Relaxed surfaces of V5O20Nb3 (P4)

Miller indices refer to the conventional cell with roughly a = 9.3 Å, c = 4.1 Å. A slab's termination, or an adsorbate's site, needn't be the most stable one. Unless it was free, the lattice is the bulk crystal's, which may come from another functional.

A (110) slab (6 Nb, 40 O and 10 V atoms), relaxed in r2SCAN with the first 24 atoms held:
56
Lattice="4.1433 0 0 0 13.2235 0 0 0 27.5386" pbc="T T F"
O 0.991 1.963 11.932
O 0.934 8.441 11.925
Nb 1.295 0 12.173
O 3.055 0 12.173
V 0.029 3.353 12.176
V 1.29 6.612 12.173
O 2.874 6.612 12.173
V 0.029 9.87 12.169
O 0.934 4.783 12.42
O 0.991 11.261 12.413
O 3.189 3.062 13.537
O 3.184 9.65 13.534
O 0.934 6.859 14.002
O 0.991 0.241 14.135
O 3.184 5.251 15.211
O 3.189 11.859 15.235
V 0.029 6.615 15.431
O 1.1 3.306 15.479
Nb 2.861 3.306 15.479
O 1.1 9.918 15.479
Nb 2.861 9.918 15.479
V 0.029 13.22 15.526
O 3.184 1.361 15.746
O 3.189 7.976 15.722
O 1.213 0.096 7.513
O 1.247 6.704 7.649
O 3.377 11.702 8.332
O 3.379 5.102 8.364
O 3.365 1.485 8.649
O 3.372 8.082 8.704
V 0.156 13.192 8.67
O 1.223 3.317 8.772
V 0.156 6.572 8.772
O 1.228 9.917 8.763
Nb 2.987 9.942 8.949
Nb 2.983 3.332 8.951
O 0.967 13.042 10.239
O 0.903 6.414 10.386
O 3.131 3.58 10.823
O 3.136 10.169 10.82
O 1.042 6.371 16.81
O 1.032 12.958 16.89
O 3.199 3.468 17.412
O 3.199 10.116 17.411
Nb 1.15 6.589 18.696
V 1.211 13.194 18.651
O 2.788 13.215 18.833
O 2.905 6.61 18.906
O 0.742 1.663 18.955
V 4.035 3.257 18.952
O 0.778 8.459 18.979
V 4.036 10.019 18.958
O 0.78 4.787 19.244
O 0.743 11.592 19.247
O 2.966 3.159 20.1
O 2.968 9.915 20.107

A (121) slab (12 Nb, 80 O and 20 V atoms), relaxed in r2SCAN with the first 65 atoms held:
112
Lattice="10.2273 0 0 3.357 12.0344 0 0 0 29.8498" pbc="T T F"
Nb 2.838 0.399 11.801
O 7.491 4.887 11.798
O 4.521 6.423 11.81
V 1.26 3.586 11.964
O 9.755 6.595 12.021
V 2.943 9.55 12.005
Nb 8.156 0.69 12.16
O 6.756 8.186 12.209
O 12.03 8.317 12.263
O 12.503 11.028 12.542
O 7.41 11.101 12.642
O 4.391 9.118 12.803
O 9.504 9.304 12.911
O 9.965 12 13.201
O 1.558 0.049 13.276
Nb 10.469 7.609 13.273
O 8.869 1.703 13.41
O 3.803 1.77 13.493
V 7.152 4.792 13.46
V 8.835 10.756 13.501
O 11.136 3.448 13.63
V 5.558 7.896 13.628
O 6.062 3.511 13.735
O 6.437 6.266 13.948
O 11.7 6.29 14.101
O 8.598 4.421 14.29
O 3.563 4.488 14.362
O 4.072 7.197 14.542
Nb 4.516 2.784 14.744
O 9.17 7.272 14.741
O 6.2 8.808 14.753
V 2.939 5.971 14.908
V 4.622 11.935 14.948
O 11.434 8.979 14.965
Nb 9.834 3.074 15.103
O 8.435 10.571 15.152
O 3.482 10.702 15.206
O 0.597 1.378 15.485
O 5.731 1.452 15.586
O 6.07 11.503 15.747
O 11.183 11.689 15.854
O 8.287 2.351 16.144
O 3.236 2.434 16.22
Nb 12.148 9.993 16.216
V 7.156 1.106 16.444
O 10.548 4.087 16.354
O 5.481 4.154 16.436
V 8.83 7.176 16.403
O 2.587 5.833 16.573
V 7.237 10.281 16.571
O 7.74 5.896 16.678
O 8.115 8.65 16.891
O 3.151 8.675 17.044
O 10.276 6.805 17.233
O 5.241 6.872 17.305
O 5.75 9.582 17.485
Nb 6.195 5.168 17.688
O 10.848 9.657 17.684
O 7.878 11.193 17.696
V 2.943 2.285 17.891
V 4.617 8.355 17.851
O 13.112 11.364 17.908
Nb 11.513 5.459 18.046
O 6.756 0.921 18.096
O 1.803 1.052 18.15
O 1.888 6.006 6.956
O 4.475 10.584 7.669
V 1.805 6.45 8.485
O 12.066 8.063 8.551
O 5.55 2.131 8.697
O 8.14 4.146 9.13
O 10.55 5.736 9.314
Nb 4.697 10.062 9.264
O 3.417 5.865 9.372
O 5.766 8.552 9.426
O 7.95 6.9 9.861
V 5.574 2.24 10.25
Nb 8.936 5.253 10.161
O 8.14 9.557 10.303
O 3.084 9.776 10.314
O 5.441 11.434 10.449
V 7.199 8.294 10.5
O 4.991 3.828 10.734
V 3.924 5.273 10.849
O 4.372 1.098 10.856
O 7.236 1.626 10.868
O 10.039 3.786 11.216
O 1.876 2.041 11.438
O 2.387 4.838 11.653
O 2.289 3.828 18.42
O 4.393 2.039 18.622
Nb 0.2 0.509 19.035
O 7.101 4.239 19.009
O 9.99 4.758 19.016
O 9.297 2.047 19.329
O 2.037 6.472 19.392
V 10.357 9.646 19.373
O 4.395 8.236 19.548
O 9.319 8.465 19.58
V 5.455 0.66 19.671
V 8.754 3.692 19.671
O 9.728 11.145 19.919
O 3.948 0.143 20.333
O 11.794 9.314 20.43
Nb 2.747 7.882 20.537
O 4.23 11.737 20.5
O 6.113 1.635 20.714
O 8.736 3.9 21.215
O 6.13 9.741 21.284
V 5.946 11.333 21.315
O 2.995 7.366 22.129
O 5.927 11.826 22.826

A (110) slab (9 Nb, 60 O and 15 V atoms), relaxed in r2SCAN with the first 32 atoms held:
84
Lattice="4.1433 0 0 0 13.2235 0 0 0 34.1503" pbc="T T F"
O 3.189 3.062 13.537
O 3.184 9.65 13.534
O 0.934 6.859 14.002
O 0.991 0.241 14.135
O 3.184 5.251 15.211
O 3.189 11.859 15.235
V 0.029 6.615 15.431
O 1.1 3.306 15.479
Nb 2.861 3.306 15.479
O 1.1 9.918 15.479
Nb 2.861 9.918 15.479
V 0.029 13.22 15.526
O 3.184 1.361 15.746
O 3.189 7.976 15.722
O 0.991 6.371 16.822
O 0.934 12.976 16.955
O 3.189 3.55 17.42
O 3.184 10.185 17.423
O 0.934 1.829 18.537
O 0.991 8.575 18.544
V 1.29 0 18.784
O 2.874 0 18.784
V 0.029 3.258 18.781
Nb 1.295 6.612 18.784
O 3.055 6.612 18.784
V 0.029 9.965 18.788
O 0.991 4.649 19.025
O 0.934 11.394 19.032
O 3.184 3.038 20.145
O 3.189 9.674 20.149
O 0.934 0.247 20.614
O 0.991 6.852 20.747
O 1.207 0.101 7.472
O 1.241 6.711 7.603
O 3.378 11.717 8.331
O 3.382 5.118 8.361
O 3.369 1.507 8.611
V 0.153 13.213 8.633
V 0.153 6.595 8.729
O 3.375 8.102 8.66
O 1.239 3.338 8.818
O 1.242 9.937 8.81
Nb 3.002 3.349 8.979
Nb 3.005 9.96 8.977
O 0.975 13.076 10.207
O 0.911 6.452 10.355
O 3.177 3.576 10.841
O 3.179 10.162 10.838
O 1.028 2.003 11.962
O 0.975 8.491 11.958
Nb 1.292 0.011 12.122
V 1.292 6.621 12.114
O 2.878 6.624 12.148
O 3.055 0.019 12.161
V 0.06 3.363 12.223
V 0.061 9.881 12.215
O 0.953 4.782 12.421
O 1.011 11.269 12.417
O 3.168 5.222 21.821
O 3.179 11.846 21.829
V 0.006 13.213 21.998
O 1.107 3.271 22.117
V 4.133 6.587 22.076
O 1.11 9.903 22.114
Nb 2.872 3.289 22.157
Nb 2.874 9.896 22.155
O 3.159 1.318 22.3
O 3.149 7.933 22.317
O 1.015 12.99 23.401
O 0.977 6.341 23.467
O 3.201 3.474 24.065
O 3.201 10.03 24.068
V 1.216 6.557 25.214
O 2.8 6.574 25.345
Nb 1.153 13.179 25.276
O 2.912 13.198 25.467
O 0.796 1.826 25.619
V 4.064 3.385 25.609
O 0.765 8.242 25.591
V 4.064 9.837 25.603
O 0.767 4.962 25.852
O 0.801 11.375 25.85
O 3.007 3.295 26.768
O 3.008 9.748 26.762
